Relaxed surfaces of Ta2O5 (I4/mmm)

Miller indices refer to the conventional cell with roughly a = 16.1 Å, c = 3.8 Å. A slab's termination, or an adsorbate's site, needn't be the most stable one. Unless it was free, the lattice is the bulk crystal's, which may come from another functional.

A (110) slab (20 O and 8 Ta atoms), relaxed in r2SCAN+rVV10:
28
Lattice="3.8066 0 0 1.9033 11.4281 0 0 0 24.7549" pbc="T T F"
O 0 0 7.496
Ta 1.903 0 8.063
O 1.903 1.923 8.356
O 3.807 9.505 8.356
O 1.903 0 9.969
Ta 1.903 2.147 10.243
Ta 3.807 9.281 10.243
O 3.807 1.917 10.475
O 1.903 4.043 10.47
O 3.807 7.385 10.47
O 1.903 9.511 10.475
O 1.903 2.404 12.377
Ta 1.903 4.353 12.377
O 3.807 4.924 12.377
O 1.903 6.504 12.377
Ta 3.807 7.075 12.377
O 3.807 9.025 12.377
O 3.807 1.917 14.28
O 1.903 4.043 14.285
O 3.807 7.385 14.285
O 1.903 9.511 14.28
Ta 1.903 2.147 14.511
Ta 3.807 9.281 14.511
O 1.903 0 14.785
O 1.903 1.923 16.399
O 3.807 9.505 16.399
Ta 1.903 0 16.692
O 0 0 17.259

A (321) slab (80 O and 32 Ta atoms), relaxed in r2SCAN+rVV10 with the first 40 atoms held:
112
Lattice="11.5855 0 0 -1.5634 14.7892 0 0 0 26.4966" pbc="T T F"
O 6.1 10.7 11.172
Ta 9.188 8.169 11.42
O 6.684 13.454 11.533
O 0.313 2.616 11.571
Ta 8.562 13.819 11.638
O -0.938 14.249 11.735
O -0.313 8.18 11.861
O 0 5.023 12.024
Ta 1.772 8.61 11.957
O 3.651 8.974 12.062
Ta 1.147 14.26 12.175
O 4.235 11.728 12.423
O 3.026 14.292 12.553
O 9.4 6.719 12.656
Ta 6.357 11.952 12.696
O 9.087 9.549 12.762
O 8.295 12.157 12.946
Ta -0.313 6.661 13.108
O 1.56 7.115 13.139
O 1.247 9.945 13.244
O 10.025 0.077 13.253
O 9.713 2.907 13.358
Ta 0 3.361 13.389
O 1.414 12.655 13.551
O 2.185 0.473 13.735
O 1.873 3.303 13.84
Ta 3.352 12.859 13.8
O 6.684 10.52 13.943
O 5.474 13.084 14.074
Ta 8.562 10.552 14.322
O 7.622 1.048 14.435
Ta 9.5 1.413 14.54
O -0.313 4.999 14.473
O 0 1.843 14.636
O -0.938 10.563 14.762
O -0.625 7.407 14.925
Ta 1.147 10.993 14.858
O 3.026 11.358 14.964
Ta 2.085 1.854 15.076
O 3.61 14.111 15.325
O 8.877 6.081 7.017
O 0.386 6.716 7.433
O 10.015 8.74 7.564
O 3.634 6.858 7.833
O 10.13 11.977 7.777
Ta 10.083 6.752 8.042
O 1.827 9.081 7.971
O 1.103 12.236 8.126
O 7.657 10.489 8.291
Ta 9.614 10.33 8.432
Ta 1.873 7.135 8.454
O 6.852 7.932 8.545
Ta 1.666 10.701 8.931
O -0.609 14.603 8.899
Ta 5.148 7.221 8.985
O 10.611 5.005 9.12
O 0.655 2.619 9.18
O 3.577 11.2 9.252
O 1.7 5.341 9.406
Ta -0.481 12.812 9.375
O -0.239 10.524 9.501
O 9.531 7.257 9.794
O 4.906 8.987 9.765
Ta 6.99 9.456 9.752
Ta 0.359 4.258 10.078
O 5.2 6.034 10.216
O 1.831 7.75 10.223
O 8.917 9.798 10.196
O 9.418 12.567 10.303
Ta 0.64 1.041 10.371
O 10.326 0.52 10.476
O 0.936 12.894 10.704
O 2.028 10.338 10.845
Ta 4.041 10.432 10.921
O 2.507 0.919 10.954
O 7.296 8.177 11.152
O 3.976 1.845 15.345
O 8.766 9.104 15.542
Ta 5.669 14.38 15.576
O 7.681 14.474 15.651
O 8.774 11.918 15.792
O 0.947 9.503 16.021
Ta 10.633 8.982 16.126
O 0.292 12.244 16.194
O 2.355 0.224 16.301
O 9.442 2.273 16.274
O 6.072 3.989 16.281
Ta 10.914 5.765 16.419
Ta 4.282 0.567 16.744
O 6.366 1.036 16.731
O 1.742 2.765 16.702
O 9.948 14.288 16.995
O 9.573 4.682 17.091
Ta 10.191 12 17.121
O 6.133 13.611 17.245
O 10.618 7.404 17.317
O 0.662 5.018 17.377
Ta 6.125 2.801 17.512
O 10.319 10.209 17.598
Ta 8.043 14.111 17.566
O 4.42 2.091 17.951
Ta 9.4 2.888 18.042
Ta 0.095 14.482 18.065
O 2.053 14.323 18.205
O 8.607 12.575 18.371
O 9.446 0.942 18.525
Ta 1.189 3.27 18.454
O 7.638 3.165 18.663
O -0.421 12.835 18.719
O 1.257 1.282 18.933
O 10.887 3.306 19.064
O 2.396 3.942 19.479

A (101) slab (60 O and 24 Ta atoms), relaxed in r2SCAN+rVV10 with the first 30 atoms held:
84
Lattice="11.5855 0 0 0.3127 11.5813 0 0 0 26.0156" pbc="T T F"
O 9.4 1.62 11.155
O 1.873 9.353 11.155
O 1.56 1.518 11.771
O 11.273 4.558 11.954
O 9.4 7.058 12.049
O 7.309 9.206 12.049
O 4.86 11.146 11.954
Ta 11.273 6.681 12.303
Ta 9.188 8.943 12.322
Ta 6.982 11.088 12.303
O 11.273 8.619 12.621
O 8.92 11.036 12.621
O 6.996 1.372 12.664
O 1.56 6.957 12.664
Ta 8.875 1.533 13.008
Ta 1.772 8.83 13.008
O 10.96 1.745 13.394
O 9.087 3.407 13.351
O 3.651 8.992 13.351
O 2.04 10.909 13.394
Ta 1.46 1.421 13.693
Ta 10.96 3.683 13.713
Ta 3.978 10.857 13.713
O 3.339 1.158 13.967
O 1.247 3.306 13.967
O 10.96 5.806 14.062
O 6.1 10.799 14.062
O 9.087 8.845 14.245
O 8.775 1.011 14.86
O 1.247 8.744 14.86
O 10.547 8.178 7.64
O 8.48 10.151 7.89
O 2.219 2.151 8.029
O 0.265 5.297 8.223
O 1.953 7.973 8.212
O 5.74 11.538 8.194
O 0.593 10.51 8.306
O 7.88 1.797 8.483
Ta 0.288 7.212 8.544
Ta 7.254 0.026 8.587
Ta 10.356 9.855 8.779
O 9.753 0.195 8.888
O 3.981 9.634 9.307
Ta 1.981 9.666 9.327
Ta 9.663 2.054 9.42
O 11.582 2.304 9.517
O 9.718 3.956 9.492
O 2.647 11.535 9.678
Ta 2.174 2.039 9.758
O 11.691 8.686 9.784
Ta 11.624 4.361 9.889
Ta 4.642 11.352 9.865
O 4.082 1.625 10.066
O 1.834 3.933 10.19
O 11.587 6.341 10.369
O 9.53 9.603 10.434
O 6.881 11.343 10.355
O 1.118 0.761 15.582
O 10.646 4.023 15.647
O 4.079 10.602 15.66
O 8.814 6.431 15.826
O 6.566 8.738 15.95
Ta 10.609 6.003 16.127
O 10.542 1.678 16.231
Ta 6.318 10.593 16.151
Ta 8.473 8.325 16.257
O 8.313 10.41 16.337
O 0.929 6.408 16.524
O 10.651 8.06 16.499
Ta 0.984 8.309 16.595
O 6.667 0.73 16.709
Ta 8.666 0.697 16.688
O 0.894 10.168 17.128
Ta 0.291 0.509 17.237
Ta 3.393 10.338 17.429
Ta 10.36 3.152 17.471
O 2.768 8.567 17.532
O 10.367 11.435 17.71
O 8.694 2.391 17.804
O 10.382 5.067 17.793
O 5.22 10.407 17.822
O 8.428 8.213 17.987
O 2.168 0.213 18.126
O 0.1 2.186 18.375

A (321) slab (80 O and 32 Ta atoms), relaxed in r2SCAN+rVV10 with the first 60 atoms held:
112
Lattice="11.5855 0 0 -1.5634 14.7892 0 0 0 29.3981" pbc="T T F"
Ta 8.562 13.819 11.638
O -0.938 14.249 11.735
O -0.313 8.18 11.861
O 0 5.023 12.024
Ta 1.772 8.61 11.957
O 3.651 8.974 12.062
Ta 1.147 14.26 12.175
O 4.235 11.728 12.423
O 3.026 14.292 12.553
O 9.4 6.719 12.656
Ta 6.357 11.952 12.696
O 9.087 9.549 12.762
O 8.295 12.157 12.946
Ta -0.313 6.661 13.108
O 1.56 7.115 13.139
O 1.247 9.945 13.244
O 10.025 0.077 13.253
O 9.713 2.907 13.358
Ta 0 3.361 13.389
O 1.414 12.655 13.551
O 2.185 0.473 13.735
O 1.873 3.303 13.84
Ta 3.352 12.859 13.8
O 6.684 10.52 13.943
O 5.474 13.084 14.074
Ta 8.562 10.552 14.322
O 7.622 1.048 14.435
Ta 9.5 1.413 14.54
O -0.313 4.999 14.473
O 0 1.843 14.636
O -0.938 10.563 14.762
O -0.625 7.407 14.925
Ta 1.147 10.993 14.858
O 3.026 11.358 14.964
Ta 2.085 1.854 15.076
O 3.61 14.111 15.325
O 3.964 1.886 15.455
O 8.775 9.103 15.558
Ta 5.732 14.336 15.598
O 8.462 11.933 15.663
O 7.67 14.541 15.847
Ta -0.938 9.045 16.009
O 0.935 9.499 16.04
O 0.622 12.328 16.145
O 9.4 2.461 16.155
O 9.087 5.291 16.26
Ta 10.96 5.744 16.291
O 2.352 0.249 16.453
O 1.56 2.857 16.637
Ta 4.29 0.454 16.702
O 1.247 5.687 16.742
O 6.058 12.903 16.845
O 6.412 0.678 16.975
Ta 7.937 12.935 17.223
O 6.996 3.431 17.336
Ta 8.875 3.796 17.441
O 10.647 7.383 17.374
O 10.96 4.226 17.538
O 10.022 12.946 17.664
Ta 0.522 13.376 17.76
O 10.608 9.08 7.051
O 9.429 11.688 7.657
O 7.766 9.207 8.123
O 0.805 12.608 8.256
Ta 9.718 9.677 8.39
Ta -1.159 12.719 8.765
O -1.021 14.657 8.831
O 4.965 9.282 9.516
O -0.471 10.838 9.461
Ta 1.402 11.511 9.625
O 10 8.213 9.657
O 3.337 11.642 9.661
Ta 6.966 9.281 9.8
O 1.921 9.639 10.298
O 9.297 12.669 10.257
O 8.49 10.104 10.431
Ta 0.578 0.918 10.525
O 10.248 0.558 10.552
O 7.443 7.756 10.743
O 2.541 0.724 10.787
Ta 4.14 10.34 10.796
O 1.055 12.614 11.02
O 6.061 10.704 11.152
Ta 9.263 8.245 11.426
O 6.704 13.404 11.472
O 0.375 2.389 11.664
O 10.273 10.017 17.734
O 2.38 13.791 17.926
Ta 1.384 4.16 17.972
O 4.586 1.701 18.246
O 8.029 14.581 18.378
Ta 6.508 2.066 18.602
O 8.106 11.682 18.611
O 3.205 4.65 18.656
O 0.399 11.848 18.846
Ta 10.07 11.487 18.874
O 2.158 2.302 18.967
O 8.727 2.766 19.1
O -0.213 14.526 19.141
Ta 3.681 3.125 19.599
O 7.311 0.764 19.738
O 0.648 4.193 19.742
Ta 9.245 0.894 19.773
O 11.118 1.568 19.937
O 5.682 3.124 19.882
O 10.105 12.538 20.567
Ta -1.342 14.476 20.633
Ta 0.93 2.729 21.008
O 8.279 14.587 21.143
O 2.882 3.198 21.275
O 1.218 0.718 21.741
O 0.039 3.326 22.347

A (100) slab (40 O and 16 Ta atoms), relaxed in r2SCAN+rVV10:
56
Lattice="3.8066 0 0 0 16.1617 0 0 0 31.349" pbc="T T F"
O 0 1.502 7.4
O 0 14.66 7.4
O 1.903 3.461 8.17
O 1.903 12.7 8.17
Ta 0 0 8.554
Ta 0 3.063 8.573
Ta 0 13.099 8.573
O 1.903 0 8.906
O 0 1.715 9.91
O 0 14.447 9.91
O 0 4.219 10.136
O 0 11.943 10.136
O 1.903 2.716 11.629
Ta 0 3.043 11.629
Ta 0 13.119 11.629
O 1.903 13.445 11.629
O 0 4.205 13.143
O 0 11.957 13.143
O 0 1.703 13.306
O 0 14.459 13.306
O 1.903 0 14.274
Ta 0 0 14.577
Ta 0 3.071 14.711
Ta 0 13.091 14.711
O 1.903 3.481 15.12
O 1.903 12.681 15.12
O 1.903 6.595 15.551
O 1.903 9.566 15.551
O 0 1.485 15.798
O 0 14.676 15.798
O 0 4.6 16.229
O 0 11.562 16.229
Ta 1.903 5.01 16.638
Ta 1.903 11.152 16.638
Ta 1.903 8.081 16.772
O 0 8.081 17.075
O 1.903 6.378 18.043
O 1.903 9.783 18.043
O 1.903 3.876 18.206
O 1.903 12.286 18.206
Ta 1.903 5.038 19.72
O 0 5.365 19.72
O 0 10.797 19.72
Ta 1.903 11.124 19.72
O 1.903 3.862 21.213
O 1.903 12.3 21.213
O 1.903 6.366 21.439
O 1.903 9.795 21.439
O 0 8.081 22.443
Ta 1.903 5.018 22.776
Ta 1.903 8.081 22.795
Ta 1.903 11.144 22.776
O 0 4.619 23.179
O 0 11.542 23.179
O 1.903 6.579 23.949
O 1.903 9.582 23.949

A (211) slab (80 O and 32 Ta atoms), relaxed in r2SCAN+rVV10 with the first 54 atoms held:
112
Lattice="11.5855 0 0 -0.938 12.7406 0 0 0 29.8634" pbc="T T F"
Ta 0 3.901 11.698
O 9.4 7.338 11.75
O 3.651 9.67 11.685
O 1.873 3.742 12.124
O 7.622 1.411 12.19
Ta -0.313 7.179 12.176
O 1.56 7.614 12.309
Ta 9.5 1.743 12.375
O 9.087 10.07 12.497
O 0 2.139 12.567
O 4.235 12.269 12.663
Ta 2.085 2.05 12.998
Ta 6.357 12.425 12.98
O -0.313 5.25 13.127
O 1.247 10.346 13.056
O 8.295 12.567 13.27
O 3.964 1.995 13.374
O 6.684 10.746 13.868
O 2.352 0.173 13.973
O 10.96 7.491 14.115
O 9.4 2.395 14.186
Ta 8.562 10.691 14.244
Ta 4.29 0.316 14.262
O 6.412 0.472 14.579
O 1.56 2.671 14.746
O 10.647 10.602 14.675
O 9.087 5.127 14.933
Ta 1.147 10.998 14.867
Ta 10.96 5.561 15.066
O 8.775 8.998 15.118
O 3.026 11.33 15.053
O 1.247 5.402 15.492
Ta 10.647 8.839 15.544
O 6.996 3.071 15.558
Ta 8.875 3.402 15.743
O 0.935 9.274 15.677
O 10.96 3.799 15.935
O 8.462 11.73 15.865
O 4.548 1.188 16.031
Ta 6.67 1.344 16.348
Ta 1.46 3.71 16.366
O 0.622 12.006 16.424
O 10.647 6.91 16.495
O 8.608 1.487 16.638
O 3.339 3.655 16.742
O 6.058 12.406 17.236
O 1.727 1.833 17.341
O 10.335 9.151 17.483
Ta 3.665 1.976 17.63
O 8.775 4.055 17.554
Ta 7.937 12.351 17.612
O 5.787 2.132 17.947
O 10.022 12.261 18.043
O 0.935 4.331 18.114
O 10.621 10.948 6.807
O 7.796 10.813 7.939
O 10.356 0.549 8.033
Ta 9.761 11.196 8.265
O 1.733 1.372 8.708
O 10.038 9.46 9.13
Ta 11.394 1.246 9.341
O 4.997 10.579 9.31
Ta 6.978 10.489 9.572
O -0.405 12.13 9.591
O 2.008 8.381 9.687
Ta 2.527 0.117 9.837
O 4.41 0.223 9.924
O -0.008 3.093 9.96
O 7.481 8.786 10.099
O 2.025 11.02 10.337
O 8.552 11.096 10.376
O 10.165 0.947 10.776
Ta 4.081 11.257 10.781
O -0.008 5.78 10.922
Ta 9.318 9.125 10.851
Ta 1.797 9.164 11.238
O -0.298 8.966 11.306
O 6.095 11.555 11.255
O 2.101 0.91 11.438
O 9.63 3.507 11.792
Ta 0.406 12.645 18.087
O 8.454 6.849 18.403
Ta 10.333 7.375 18.449
O 3.184 0.378 18.603
O 8.172 10.795 18.718
O 6.41 4.847 18.908
Ta 8.329 5.052 18.956
O 0.321 10.98 19.037
O 0.53 6.958 19.111
Ta 10.052 10.431 19.109
O 8.869 0.884 19.207
O 4.014 2.97 19.362
O 10.221 5.446 19.462
Ta 5.954 3.19 19.738
Ta 0.638 5.164 19.717
O 10.024 8.629 19.835
O 1.685 2.997 20.017
O 0.36 0.868 20.262
O 8.015 3.548 20.301
O 2.426 5.469 20.589
O 6.486 1.599 20.701
Ta 8.398 1.599 20.781
Ta 3.187 3.831 20.979
O 10.013 11.087 20.956
O 5.088 3.973 21.274
O 10.181 2.18 21.362
O 0.014 4.319 21.373
Ta 0.587 2.494 21.509
Ta 10.78 0.084 21.604
O 8.862 0.141 21.941
O 2.29 3.05 22.43
O 0.313 0.94 22.839
